Relaxed surfaces of AlF3 (P4/nmm)

Miller indices refer to the conventional cell with roughly a = 10.2 Å, c = 7.2 Å. A slab's termination, or an adsorbate's site, needn't be the most stable one. Unless it was free, the lattice is the bulk crystal's, which may come from another functional.

A (101) slab with H added as an adsorbate (32 Al, 96 F and 1 H atoms, net moment 1 μB), relaxed in RPBE with the first 91 atoms held:
129
Lattice="10.4457 0 0 0 12.7786 0 0 0 25.9538" pbc="T T F"
F 4.966 9.033 4.609
F 2.654 4.183 4.831
F 8.33 5.42 5.216
F 6.772 7.226 5.936
Al 5.856 8.689 5.944
F 7.125 9.98 6.125
F 2.604 12.088 6.199
Al 2.596 3.593 6.364
F 6.466 1.128 6.534
F 2.526 1.897 6.603
F 8.708 12.402 6.638
Al 7.839 5.771 6.77
F 1.239 4.138 7.314
F 3.958 4.108 7.336
F 6.428 4.841 7.373
F 4.906 8.363 7.389
F 9.164 4.785 7.52
F 0.473 8.068 7.534
Al 7.948 10.979 7.462
Al 2.579 0.236 7.61
F 0.692 0.33 7.656
F 4.36 0.438 7.798
F 6.466 11.703 8.014
Al 6.074 0.796 8.162
F 7.885 6.931 8.154
Al 9.504 0.551 8.298
F 9.925 2.446 8.327
F 7.757 9.448 8.435
F 5.739 2.565 8.53
F 2.68 7.415 8.648
F 9.216 11.386 8.61
F 7.834 1.063 8.743
Al 0 4.24 8.718
Al 5.223 4.24 8.718
F 2.611 11.663 8.801
F 0.546 5.973 8.965
F 4.677 5.973 8.965
Al 0.905 7.768 9.191
Al 4.318 7.768 9.191
F 2.611 1.435 9.272
F 1.324 9.546 9.481
F 3.898 9.546 9.481
F 6.021 8.113 9.681
Al 7.834 8.119 9.69
F 9.647 8.113 9.681
F 5.769 0.322 10.012
F 9.9 0.322 10.012
F 1.267 3.589 9.993
F 3.956 3.589 9.993
F 6.498 4.485 10.014
F 9.171 4.485 10.014
Al 2.611 10.616 10.271
F 7.834 6.63 10.725
Al 2.611 2.491 10.77
F 1.324 7.442 10.964
F 3.898 7.442 10.964
F 1.275 11.612 11.06
F 3.948 11.612 11.06
Al 7.834 4.893 11.217
F 7.834 9.18 11.196
F 1.267 1.39 11.543
F 3.956 1.39 11.543
F 7.834 3.148 11.702
Al 0 12.749 11.727
Al 5.223 12.749 11.727
F 2.611 9.572 11.752
F 6.49 11.329 11.911
F 9.179 11.329 11.911
Al 2.611 7.827 12.237
F 2.611 3.539 12.258
F 6.498 1.108 12.393
F 9.171 1.108 12.393
F 6.547 5.277 12.49
F 9.121 5.277 12.49
F 2.611 6.089 12.729
Al 7.834 10.229 12.684
Al 7.834 2.103 13.182
F 1.275 8.235 13.44
F 3.948 8.235 13.44
F 0.546 12.398 13.442
F 4.677 12.398 13.442
F 6.49 9.131 13.46
F 9.179 9.131 13.46
F 0.798 4.607 13.773
Al 2.611 4.6 13.763
F 4.425 4.607 13.773
F 6.547 3.173 13.972
F 9.121 3.173 13.972
F 7.834 11.284 14.182
Al 6.128 4.952 14.263
Al 9.541 4.952 14.263
F 5.798 6.784 14.423
F 9.977 6.75 14.53
F 7.736 1.041 14.624
F 7.853 5.343 14.744
Al 0.008 8.541 14.683
Al 5.23 8.471 14.692
F 2.66 11.622 14.777
F 2.632 3.182 14.938
F 0.465 10.24 14.916
F 4.679 10.194 15.059
Al 4.356 11.993 15.101
F 2.627 5.741 15.343
Al 0.91 12.038 15.343
F 1.345 1.058 15.502
F 3.991 0.858 15.68
F 9.614 12.385 15.673
F 5.976 12.145 15.812
Al 7.832 12.474 15.848
F 3.968 7.911 15.913
F 9.85 4.549 16.042
F 5.712 4.661 15.974
F 1.316 8.068 16.012
F 6.485 8.625 16.103
F 9.208 8.584 16.099
Al 2.664 2.004 16.458
H 4.853 3.829 16.608
Al 2.572 6.973 16.658
F 7.897 10.816 16.881
F 1.34 11.618 16.947
F 4.165 3.25 17.104
Al 7.858 9.114 17.073
F 7.752 0.66 17.229
F 1.313 3.231 17.394
F 1.103 5.981 17.45
Al 0.19 4.509 17.62
F 3.311 6.945 18.153
F 7.869 8.479 18.589
F 9.59 4.491 18.891

A (101) slab with H added as an adsorbate (32 Al, 96 F and 1 H atoms), relaxed in RPBE with the first 91 atoms held:
129
Lattice="10.4457 0 0 0 12.7786 0 0 0 25.9538" pbc="T T F"
F 4.966 9.033 4.609
F 2.654 4.183 4.831
F 8.33 5.42 5.216
F 6.772 7.226 5.936
Al 5.856 8.689 5.944
F 7.125 9.98 6.125
F 2.604 12.088 6.199
Al 2.596 3.593 6.364
F 6.466 1.128 6.534
F 2.526 1.897 6.603
F 8.708 12.402 6.638
Al 7.839 5.771 6.77
F 1.239 4.138 7.314
F 3.958 4.108 7.336
F 6.428 4.841 7.373
F 4.906 8.363 7.389
F 9.164 4.785 7.52
F 0.473 8.068 7.534
Al 7.948 10.979 7.462
Al 2.579 0.236 7.61
F 0.692 0.33 7.656
F 4.36 0.438 7.798
F 6.466 11.703 8.014
Al 6.074 0.796 8.162
F 7.885 6.931 8.154
Al 9.504 0.551 8.298
F 9.925 2.446 8.327
F 7.757 9.448 8.435
F 5.739 2.565 8.53
F 2.68 7.415 8.648
F 9.216 11.386 8.61
F 7.834 1.063 8.743
Al 0 4.24 8.718
Al 5.223 4.24 8.718
F 2.611 11.663 8.801
F 0.546 5.973 8.965
F 4.677 5.973 8.965
Al 0.905 7.768 9.191
Al 4.318 7.768 9.191
F 2.611 1.435 9.272
F 1.324 9.546 9.481
F 3.898 9.546 9.481
F 6.021 8.113 9.681
Al 7.834 8.119 9.69
F 9.647 8.113 9.681
F 5.769 0.322 10.012
F 9.9 0.322 10.012
F 1.267 3.589 9.993
F 3.956 3.589 9.993
F 6.498 4.485 10.014
F 9.171 4.485 10.014
Al 2.611 10.616 10.271
F 7.834 6.63 10.725
Al 2.611 2.491 10.77
F 1.324 7.442 10.964
F 3.898 7.442 10.964
F 1.275 11.612 11.06
F 3.948 11.612 11.06
Al 7.834 4.893 11.217
F 7.834 9.18 11.196
F 1.267 1.39 11.543
F 3.956 1.39 11.543
F 7.834 3.148 11.702
Al 0 12.749 11.727
Al 5.223 12.749 11.727
F 2.611 9.572 11.752
F 6.49 11.329 11.911
F 9.179 11.329 11.911
Al 2.611 7.827 12.237
F 2.611 3.539 12.258
F 6.498 1.108 12.393
F 9.171 1.108 12.393
F 6.547 5.277 12.49
F 9.121 5.277 12.49
F 2.611 6.089 12.729
Al 7.834 10.229 12.684
Al 7.834 2.103 13.182
F 1.275 8.235 13.44
F 3.948 8.235 13.44
F 0.546 12.398 13.442
F 4.677 12.398 13.442
F 6.49 9.131 13.46
F 9.179 9.131 13.46
F 0.798 4.607 13.773
Al 2.611 4.6 13.763
F 4.425 4.607 13.773
F 6.547 3.173 13.972
F 9.121 3.173 13.972
F 7.834 11.284 14.182
Al 6.128 4.952 14.263
Al 9.541 4.952 14.263
F 9.959 6.737 14.549
F 5.784 6.763 14.469
F 7.832 1.03 14.64
Al 5.232 8.493 14.69
Al 10.443 8.528 14.694
F 7.845 5.311 14.781
F 2.593 3.161 14.906
F 4.725 10.25 15.017
F 0.525 10.265 15.018
Al 0.872 12.098 15.167
Al 4.402 12.059 15.152
F 2.652 5.728 15.348
F 2.637 11.612 15.282
F 3.997 1.024 15.433
F 1.343 1.016 15.591
F 3.943 7.956 15.911
F 5.995 12.273 15.882
F 9.699 12.307 15.85
Al 7.847 12.493 15.91
F 9.887 4.503 16.048
F 5.677 4.591 15.998
F 1.296 8.033 16.043
F 6.466 8.623 16.127
F 9.2 8.622 16.11
Al 2.775 2.022 16.424
H 4.869 3.828 16.498
Al 2.597 6.967 16.664
F 7.857 10.84 16.927
F 4.122 3.196 16.998
Al 7.834 9.118 17.107
F 7.86 0.725 17.259
F 1.456 3.155 17.267
F 1.165 5.894 17.476
Al 0.293 4.399 17.583
F 2.834 0.969 17.75
F 3.353 6.92 18.152
F 7.886 8.486 18.628
F 9.776 4.216 18.902

A (101) slab (32 Al and 96 F atoms), relaxed in r2SCAN with the first 44 atoms held:
128
Lattice="10.1996 0 0 0 12.4781 0 0 0 25.6715" pbc="T T F"
F 5.879 7.928 10.845
F 9.42 7.928 10.845
Al 7.65 7.933 10.852
F 1.236 3.507 11.144
F 3.864 3.507 11.144
F 5.626 0.319 11.159
F 9.674 0.319 11.159
F 6.349 4.386 11.158
F 8.95 4.386 11.158
Al 2.55 10.37 11.414
Al 2.55 2.432 11.9
F 7.65 6.481 11.865
F 1.292 7.268 12.091
F 3.808 7.268 12.091
F 1.249 11.346 12.181
F 3.851 11.346 12.181
Al 7.65 4.781 12.336
F 7.65 8.968 12.32
F 1.236 1.359 12.658
F 3.864 1.359 12.658
F 7.65 3.071 12.805
Al 0 12.451 12.836
Al 5.1 12.451 12.836
F 2.55 9.353 12.866
F 6.336 11.064 13.014
F 8.963 11.064 13.014
Al 2.55 7.642 13.336
F 2.55 3.456 13.352
F 6.349 1.077 13.49
F 8.95 1.077 13.49
F 6.392 5.155 13.58
F 8.907 5.155 13.58
F 2.55 5.942 13.806
Al 7.65 9.991 13.772
Al 7.65 2.053 14.258
F 1.249 8.037 14.513
F 3.851 8.037 14.513
F 6.336 8.916 14.528
F 8.963 8.916 14.528
F 0.526 12.104 14.513
F 4.574 12.104 14.513
F 0.779 4.495 14.826
Al 2.55 4.49 14.819
F 4.321 4.495 14.826
F 4.85 8.742 5.865
F 2.621 4.115 6.123
F 8.151 5.287 6.488
Al 5.72 8.467 7.199
F 6.618 7.025 7.251
F 6.952 9.742 7.337
F 2.609 11.731 7.47
Al 2.544 3.481 7.61
F 6.284 1.072 7.755
F 2.482 1.801 7.77
F 8.5 12.101 7.855
Al 7.658 5.613 8.021
F 1.198 3.961 8.547
F 3.86 3.964 8.601
F 6.283 4.684 8.602
F 4.789 8.202 8.625
F 8.96 4.638 8.746
F 0.36 7.819 8.651
Al 7.752 10.704 8.652
Al 2.503 0.238 8.808
F 0.675 0.29 8.784
F 4.232 0.444 9.068
F 6.288 11.4 9.209
Al 5.925 0.76 9.367
F 7.711 6.737 9.396
Al 9.297 0.491 9.462
F 9.688 2.336 9.543
F 7.564 9.203 9.591
F 5.63 2.488 9.755
F 2.605 7.266 9.79
F 9.02 11.085 9.783
F 7.662 0.939 9.881
Al 5.093 4.142 9.947
Al 10.197 4.074 9.937
F 2.476 11.422 10.02
F 4.62 5.879 10.066
F 0.584 5.755 10.188
Al 0.861 7.571 10.247
F 2.421 1.471 10.354
Al 4.212 7.626 10.373
F 1.334 9.293 10.635
F 3.842 9.35 10.645
F 6.434 3.13 15.037
F 8.942 3.073 15.026
Al 9.312 4.797 15.298
F 7.521 10.952 15.318
Al 5.961 4.852 15.425
F 5.684 6.669 15.484
F 9.72 6.544 15.605
F 7.576 1.001 15.652
Al 5.097 8.349 15.734
Al 10.193 8.282 15.725
F 2.562 11.484 15.791
F 3.92 1.338 15.888
F 7.705 5.158 15.881
F 0.53 9.935 15.916
F 2.465 3.221 16.08
F 4.589 10.087 16.128
Al 4.197 11.932 16.21
F 2.611 5.686 16.275
Al 0.825 11.663 16.305
F 1.189 1.023 16.462
F 9.332 11.979 16.603
F 3.86 7.785 16.925
F 5.775 12.133 16.887
Al 7.603 12.185 16.864
Al 2.652 1.719 17.02
F 9.889 4.221 17.046
F 5.459 4.605 17.021
F 1.183 7.739 17.07
F 6.298 8.462 17.124
F 8.96 8.46 17.07
Al 2.558 6.811 17.65
F 3.4 0.322 17.817
F 7.582 10.622 17.902
F 1.184 11.351 17.916
Al 7.643 8.942 18.061
F 7.709 0.692 18.202
F 1.853 2.682 18.335
F 1.518 5.398 18.42
Al 0.62 3.956 18.473
F 3.052 7.137 19.184
F 7.721 8.308 19.548
F 9.95 3.681 19.806

A (310) slab (64 Al and 192 F atoms), relaxed in r2SCAN with the first 80 atoms held:
256
Lattice="7.1884 0 0 0 32.2538 0 0 0 26.8078" pbc="T T F"
F 1.171 4.577 11.106
F 6.017 20.704 11.106
F 6.017 14.618 11.264
F 1.171 30.745 11.264
F 4.232 9.609 11.563
F 2.956 25.736 11.563
F 1.171 15.533 11.721
F 6.017 31.66 11.721
F 3.594 4.86 11.82
F 0.653 12.951 11.833
F 3.594 20.987 11.82
F 6.535 29.078 11.833
F 6.017 4.119 12.021
F 1.171 20.246 12.021
Al 4.827 8.034 12.088
Al 2.361 24.161 12.088
F 4.232 1.053 12.548
F 2.956 17.18 12.548
F 0.653 2.444 12.566
F 1.76 6.451 12.615
F 5.429 6.451 12.615
Al 0 14.514 12.615
F 6.535 18.57 12.566
F 1.76 22.578 12.615
F 5.429 22.578 12.615
Al 0 30.641 12.615
F 0.653 10.458 12.664
F 4.232 11.849 12.682
F 6.535 26.585 12.664
F 2.956 27.976 12.682
Al 4.827 4.868 13.143
Al 2.361 20.995 13.143
F 6.017 8.782 13.209
F 1.171 24.909 13.209
F 3.594 8.042 13.411
F 6.535 16.078 13.397
F 3.594 24.169 13.411
F 0.653 32.205 13.397
F 6.017 13.495 13.509
F 1.171 29.622 13.509
F 4.232 3.292 13.668
F 2.956 19.419 13.668
F 1.171 14.41 13.967
F 6.017 30.537 13.967
F 1.171 8.325 14.124
F 6.017 24.452 14.124
Al 0.652 1.613 14.228
F 2.428 1.613 14.228
Al 4.224 1.613 14.228
F 6.047 1.613 14.228
F 3.594 5.655 14.206
Al 2.361 6.978 14.198
Al 0 9.676 14.228
F 3.594 13.697 14.25
F 1.141 17.74 14.228
Al 2.965 17.74 14.228
F 4.76 17.74 14.228
Al 6.537 17.74 14.228
F 3.594 21.782 14.206
Al 4.827 23.105 14.198
Al 0 25.803 14.228
F 3.594 29.824 14.25
F 6.017 11.027 14.332
Al 4.827 12.374 14.258
F 1.171 27.154 14.332
Al 2.361 28.501 14.258
F 6.017 4.942 14.489
F 1.171 21.069 14.489
F 2.956 16.06 14.788
F 4.232 32.187 14.788
F 1.171 5.857 14.947
F 6.017 21.984 14.947
F 3.594 11.311 15.045
F 3.594 27.437 15.045
F 0.653 3.274 15.059
F 6.535 19.401 15.059
F 1.171 10.57 15.247
F 6.017 26.697 15.247
Al 2.361 14.484 15.313
Al 4.827 30.611 15.313
F 2.889 5.501 6.232
F 1.939 15.841 6.241
F 4.3 21.628 6.232
F 5.249 31.968 6.241
F 4.193 10.215 6.639
F 2.996 26.342 6.639
F 6.902 12.027 6.793
F 0.286 28.154 6.793
F 1.018 1.747 7.619
F 4.931 4.813 7.639
F 6.17 17.874 7.619
F 2.257 20.94 7.639
F 3.491 0.784 7.727
F 0.904 4.833 7.736
Al 2.925 4.872 7.73
F 3.697 16.911 7.727
Al 4.263 20.999 7.73
F 6.285 20.96 7.736
Al 2.509 15.589 7.756
Al 4.68 31.715 7.756
F 1.418 14.043 7.866
F 5.771 30.17 7.866
Al 4.457 9.433 8.045
Al 2.731 25.56 8.045
F 1.201 8.249 8.131
Al 0.187 12.901 8.069
F 5.987 24.376 8.131
Al 7.002 29.028 8.069
F 2.994 3.219 8.179
F 4.195 19.346 8.179
Al 6.493 5.06 8.289
F 3.925 7.892 8.289
Al 0.696 21.187 8.289
F 3.263 24.019 8.289
F 3.753 14.526 8.434
F 3.435 30.653 8.434
F 6.132 9.304 8.492
F 1.057 25.43 8.492
F 6.414 6.685 8.698
F 0.774 22.812 8.698
Al 2.245 1.616 8.762
F 6.108 13.778 8.809
Al 4.943 17.743 8.762
F 1.081 29.905 8.809
F 5.423 0.002 9.258
F 2.908 5.488 9.341
F 4.076 10.608 9.298
F 1.765 16.129 9.258
F 4.28 21.615 9.341
F 3.113 26.735 9.298
F 1.718 0.002 9.384
Al 0.13 8.234 9.418
F 0.738 11.999 9.403
F 5.471 16.129 9.384
Al 7.058 24.361 9.418
F 6.451 28.126 9.403
F 6.432 3.974 9.588
F 0.757 20.101 9.588
Al 4.857 14.564 9.911
Al 2.331 30.691 9.911
F 3.604 1.576 10.081
F 1.236 2.398 10.053
F 3.585 17.703 10.081
F 5.952 18.525 10.053
F 1.114 6.999 10.322
F 0.76 9.662 10.302
F 4.275 12.941 10.333
F 6.074 23.126 10.322
F 6.428 25.789 10.302
F 2.914 29.068 10.333
F 6.03 8.071 10.719
F 1.159 24.198 10.719
Al 4.824 0.541 10.945
F 6.046 1.842 10.872
F 6.051 11.281 10.933
F 3.55 15.301 10.879
Al 2.364 16.668 10.945
F 1.142 17.969 10.872
F 1.137 27.408 10.933
F 3.639 31.428 10.879
Al 2.359 5.945 11.048
F 3.606 7.231 11.012
Al 4.225 11.279 11.009
Al 4.829 22.072 11.048
F 3.582 23.358 11.012
Al 2.964 27.406 11.009
Al 0.037 3.181 11.105
Al 0.674 11.275 11.123
F 2.448 11.359 11.058
Al 7.152 19.308 11.105
Al 6.514 27.402 11.123
F 4.74 27.486 11.058
F 6.406 8.919 15.722
F 0.783 25.046 15.722
Al 7.155 4.836 15.811
F 3.033 7.394 15.796
Al 0.033 20.963 15.811
F 4.155 23.521 15.796
F 0.657 0.858 15.863
F 4.146 2.263 15.92
F 1.763 12.876 15.87
F 5.372 12.892 15.864
F 6.531 16.985 15.863
F 3.043 18.39 15.92
F 1.817 29.018 15.864
F 5.425 29.003 15.87
F 6.395 6.407 16.316
F 1.146 15.34 16.274
F 0.793 22.534 16.316
F 6.043 31.467 16.274
Al 2.434 11.282 16.402
Al 4.754 27.409 16.402
F 5.958 3.815 16.645
F 3.542 14.498 16.636
F 1.23 19.942 16.645
F 3.646 30.625 16.636
F 3.105 9.684 16.742
F 4.083 25.811 16.742
F 1.12 8.12 17.049
F 6.068 24.247 17.049
F 5.977 14.845 17.175
F 1.211 30.972 17.175
F 0.94 4.814 17.271
Al 6.553 7.898 17.298
F 6.248 20.94 17.271
Al 0.635 24.025 17.298
Al 4.861 2.69 17.491
Al 2.942 8.066 17.531
F 3.601 12.1 17.46
Al 4.796 13.51 17.54
Al 0.011 16.099 17.464
Al 2.328 18.816 17.491
Al 4.247 24.193 17.531
F 3.588 28.227 17.46
Al 2.392 29.636 17.54
Al 7.178 32.226 17.464
F 6.073 1.489 17.581
F 4.782 7.845 17.587
F 1.115 17.616 17.581
F 2.406 23.972 17.587
F 1.248 11.179 17.758
F 5.94 27.306 17.758
F 6.065 12.197 18.147
F 1.124 28.324 18.147
F 2.659 6.348 18.176
F 4.53 22.475 18.176
F 3.607 1.634 18.278
F 6.536 9.447 18.308
F 3.581 17.761 18.278
F 0.652 25.574 18.308
F 1.157 1.079 18.412
F 6.032 17.206 18.412
F 4.438 3.886 18.566
F 7.118 6.717 18.624
F 2.75 20.013 18.566
F 0.071 22.844 18.624
Al 7.089 11.012 18.822
F 0.699 15.418 18.813
Al 0.1 27.139 18.822
F 6.489 31.545 18.813
Al 1.298 5.527 18.902
Al 5.891 21.654 18.902
F 2.673 8.738 19.035
F 4.516 24.865 19.035
F 1.77 3.624 19.093
F 4.437 14.017 19.071
F 5.419 19.751 19.093
F 2.751 30.144 19.071
Al 2.272 1.996 19.333
Al 4.916 18.122 19.333
F 0.174 11.098 20.409
F 7.014 27.225 20.409
F 1.259 5.613 20.531
F 5.929 21.74 20.531
F 2.514 1.616 20.883
F 4.675 17.743 20.883

A (100) slab (16 Al and 48 F atoms), relaxed in r2SCAN with the first 24 atoms held:
64
Lattice="7.1884 0 0 0 10.1996 0 0 0 24.1755" pbc="T T F"
Al 4.827 0.881 10.802
F 1.76 2.55 10.802
F 5.429 2.55 10.802
Al 4.827 4.218 10.802
F 4.232 5.879 10.802
Al 0.652 7.65 10.802
F 2.428 7.65 10.802
Al 4.224 7.65 10.802
F 6.047 7.65 10.802
F 4.232 9.42 10.802
F 6.017 0.526 12.103
F 3.594 1.292 12.06
F 3.594 3.808 12.06
F 6.017 4.574 12.103
F 0.653 6.336 12.116
F 0.653 8.963 12.116
Al 2.361 2.55 12.47
F 4.232 7.65 12.573
F 1.171 1.249 12.826
F 1.171 3.851 12.826
Al 0 0 13.352
Al 0 5.1 13.352
F 6.017 6.349 13.878
F 6.017 8.95 13.878
F 4.017 7.565 6.174
F 0.138 4.752 6.789
F 0.962 9.733 7.014
F 2.84 2.584 7.434
Al 4.967 7.78 7.46
F 5.808 9.254 7.625
F 6.156 6.626 7.827
Al 0.059 5.172 8.372
Al 0.116 10.133 8.369
F 1.015 1.359 8.804
F 1.194 3.98 8.947
Al 2.38 2.583 9.027
F 4.133 7.69 8.973
F 6.031 0.502 9.506
F 5.982 4.646 9.463
F 0.742 6.391 9.484
F 0.645 8.916 9.525
F 3.581 1.276 9.56
F 3.627 3.816 9.559
F 3.115 2.549 14.042
Al 4.862 7.651 14.374
F 6.408 1.213 14.55
F 6.404 3.89 14.556
F 1.113 5.464 14.703
F 3.611 6.315 14.717
F 3.617 9 14.707
F 1.112 9.842 14.712
F 1.16 2.574 15.528
F 1.713 7.657 15.56
Al 6.501 2.547 15.701
Al 2.935 2.56 15.738
F 4.693 2.554 15.939
Al 2.32 6.011 15.877
Al 2.336 9.299 15.875
F 5.303 7.653 15.994
F 2.884 0.866 16.072
F 2.91 4.257 16.063
F 6.718 2.499 17.333
F 2.146 6.086 17.502
F 2.262 9.179 17.505

A (301) slab (64 Al and 192 F atoms), relaxed in r2SCAN with the first 100 atoms held:
256
Lattice="10.1996 0 0 0 23.8556 0 0 0 26.2137" pbc="T T F"
F 6.349 7.332 11.009
F 8.95 7.332 11.009
F 0.779 2.736 11.075
Al 2.55 2.728 11.071
F 4.321 2.736 11.075
F 1.292 17.874 11.201
F 3.808 17.874 11.201
Al 5.981 3.274 11.329
Al 9.318 3.274 11.329
Al 2.55 11.239 11.301
F 7.65 15.118 11.29
F 1.236 6.56 11.43
F 3.864 6.56 11.43
Al 2.55 19.164 11.357
F 1.249 20.392 11.545
F 3.851 20.392 11.545
F 7.65 3.817 11.586
F 2.55 15.678 11.554
Al 0 21.675 11.57
Al 5.1 21.675 11.57
F 6.349 22.959 11.596
F 8.95 22.959 11.596
F 6.336 12.934 11.71
F 8.963 12.934 11.71
Al 7.65 0.331 11.783
Al 7.65 8.256 11.84
Al 0.881 16.221 11.811
Al 4.218 16.221 11.811
F 6.392 1.621 11.939
F 8.907 1.621 11.939
F 2.55 4.376 11.851
F 1.249 12.163 12.131
F 3.851 12.163 12.131
F 5.879 16.759 12.066
Al 7.65 16.767 12.069
F 9.42 16.759 12.066
F 6.336 20.556 12.408
F 8.963 20.556 12.408
F 2.55 9.991 12.547
F 0.526 14.589 12.478
F 4.574 14.589 12.478
Al 2.55 5.997 12.617
F 2.55 1.979 12.675
F 6.392 9.195 12.738
F 8.907 9.195 12.738
F 7.65 18.39 12.837
F 5.626 3.793 13.014
F 9.674 3.793 13.014
F 7.65 6.999 13.091
Al 0 12.996 13.107
Al 5.1 12.996 13.107
F 2.55 18.994 13.123
F 0.526 22.2 13.2
F 4.574 22.2 13.2
F 2.55 7.603 13.377
F 7.65 0.159 13.539
F 1.292 16.798 13.476
F 3.808 16.798 13.476
Al 7.65 19.996 13.596
F 5.626 11.404 13.735
F 9.674 11.404 13.735
F 7.65 16.002 13.666
F 1.236 5.437 13.805
F 3.864 5.437 13.805
F 0.779 9.234 14.148
Al 2.55 9.226 14.144
F 4.321 9.234 14.148
F 6.349 13.83 14.083
F 8.95 13.83 14.083
F 1.292 0.516 14.275
F 3.808 0.516 14.275
Al 2.55 1.807 14.431
Al 5.981 9.772 14.402
Al 9.318 9.772 14.402
Al 2.55 17.737 14.374
F 7.65 21.617 14.363
F 1.236 13.059 14.504
F 3.864 13.059 14.504
F 1.249 3.034 14.618
F 3.851 3.034 14.618
Al 0 4.318 14.644
Al 5.1 4.318 14.644
F 2.55 22.176 14.628
F 6.349 5.601 14.669
F 8.95 5.601 14.669
F 7.65 10.315 14.66
F 6.336 19.433 14.784
F 8.963 19.433 14.784
Al 7.65 6.829 14.856
F 2.55 10.875 14.924
Al 7.65 14.754 14.913
Al 0.881 22.719 14.885
Al 4.218 22.719 14.885
F 6.392 8.119 15.012
F 8.907 8.119 15.012
F 5.879 23.257 15.139
Al 7.65 23.265 15.143
F 9.42 23.257 15.139
F 1.249 18.661 15.204
F 3.851 18.661 15.204
F 9.603 2.764 6.244
F 7.641 6.769 6.154
F 9.156 20.645 6.629
F 2.725 4.732 6.732
F 2.473 19.408 6.677
F 9.792 14.777 6.927
F 5.026 15.576 6.995
F 5.732 21.646 6.991
F 0.384 9.227 7.089
F 4.691 9.195 7.054
F 5.484 1.979 7.382
F 8.043 4.564 7.719
Al 7.715 6.365 7.718
F 7.946 1.746 7.826
Al 9.128 3.13 7.771
F 3.793 11.494 8.033
F 1.325 11.594 8.046
F 0.532 3.969 8.127
Al 2.694 20.224 8.082
F 6.707 18.934 8.224
F 4.453 19.812 8.198
F 0.954 20.73 8.197
Al 2.234 4.721 8.279
F 7.641 8.556 8.289
Al 9.391 20.645 8.257
Al 6.014 20.671 8.273
F 1.753 23.804 8.342
Al 2.616 12.711 8.436
F 3.935 13.915 8.437
F 1.453 14.084 8.401
F 2.525 9.291 8.483
Al 10.082 14.974 8.535
F 9.055 16.503 8.509
Al 6.386 1.323 8.616
Al 4.244 9.693 8.57
Al 0.826 9.785 8.586
Al 5.275 15.14 8.56
F 7.701 21.167 8.583
F 6.289 6.284 8.691
F 9.143 6.514 8.676
F 6.587 16.455 8.657
F 9.12 18.917 8.691
F 9.326 10.466 8.841
Al 7.82 17.703 8.783
F 3.103 21.782 8.79
F 5.927 10.365 8.897
F 3.789 5.615 9.01
F 1.386 6.061 9.012
Al 7.638 10.099 9.048
F 5.302 0.086 9.077
F 6.401 14.014 9.311
F 2.581 3.456 9.435
F 4.576 8.108 9.447
F 8.958 13.953 9.396
F 9.043 2.896 9.584
F 0.463 8.302 9.59
F 2.475 19.297 9.579
F 6.338 2.763 9.673
F 7.604 11.866 9.708
Al 2.596 23.314 9.683
F 7.572 0.57 9.985
Al 5.004 6.47 10.015
F 5.675 21.074 9.964
F 9.602 21.133 9.973
Al 0.076 6.617 10.079
F 0.522 15.675 10.082
F 4.593 15.75 10.076
F 2.576 12.648 10.157
F 3.809 10.402 10.315
F 1.26 10.499 10.3
F 2.639 1.079 10.383
F 7.692 17.686 10.507
Al 7.646 13.411 10.562
F 5.59 4.924 10.719
F 9.758 4.968 10.675
F 7.678 9.566 10.683
F 1.246 22.719 10.725
F 3.844 22.785 10.872
F 8.943 3.208 15.342
F 6.345 3.274 15.489
F 2.578 16.427 15.531
F 4.658 21.025 15.538
F 0.49 21.069 15.495
F 2.592 8.306 15.706
Al 2.547 12.583 15.652
F 7.739 1.058 15.83
F 6.36 15.494 15.914
F 8.909 15.591 15.899
F 9.692 10.244 16.138
F 5.621 10.317 16.132
F 7.676 13.345 16.057
Al 5.175 19.376 16.135
F 2.472 1.567 16.229
F 4.503 4.86 16.24
Al 10.104 19.523 16.199
F 0.575 4.919 16.25
Al 7.696 2.679 16.531
F 2.504 14.127 16.505
F 1.239 23.23 16.541
F 7.575 6.696 16.635
F 5.563 17.691 16.624
F 3.943 23.097 16.63
F 3.858 12.041 16.818
F 9.675 17.885 16.767
F 7.68 22.537 16.779
F 1.302 11.979 16.902
F 0.203 2.052 17.136
Al 2.538 15.894 17.165
F 6.486 19.932 17.201
F 8.889 20.378 17.204
F 0.827 15.628 17.316
F 8.202 4.211 17.423
Al 2.718 8.289 17.43
F 4.226 15.527 17.373
F 4.02 7.076 17.522
F 4.043 19.479 17.538
F 1.189 19.71 17.522
Al 1.287 0.814 17.598
F 2.601 4.825 17.63
F 1.482 9.534 17.554
Al 5.926 16.208 17.628
Al 9.344 16.3 17.643
F 3.95 9.492 17.703
Al 0.175 10.855 17.655
Al 4.982 11.018 17.678
F 7.625 16.702 17.731
F 6.55 11.911 17.811
F 9.032 12.076 17.777
Al 7.715 13.282 17.777
F 6.853 2.188 17.872
Al 0.914 5.32 17.941
F 2.541 17.437 17.925
Al 7.334 21.272 17.935
Al 4.291 5.348 17.957
F 6.054 5.263 18.018
F 9.553 6.179 18.018
F 1.607 7.056 17.99
Al 7.793 5.769 18.132
F 5.632 22.024 18.087
F 6.425 14.399 18.168
F 8.894 14.498 18.179
F 2.847 0.392 18.388
Al 4.028 22.863 18.443
Al 2.615 19.629 18.496
F 2.943 21.43 18.494
F 0.384 0.159 18.832
F 5.483 16.767 19.125
F 0.633 4.345 19.223
F 10.139 10.43 19.224
F 9.791 16.796 19.16
F 4.695 11.21 19.288
F 7.572 6.588 19.535
F 7.825 21.262 19.481
F 4.056 5.351 19.584
F 4.503 23.229 19.97
F 2.54 19.224 20.059
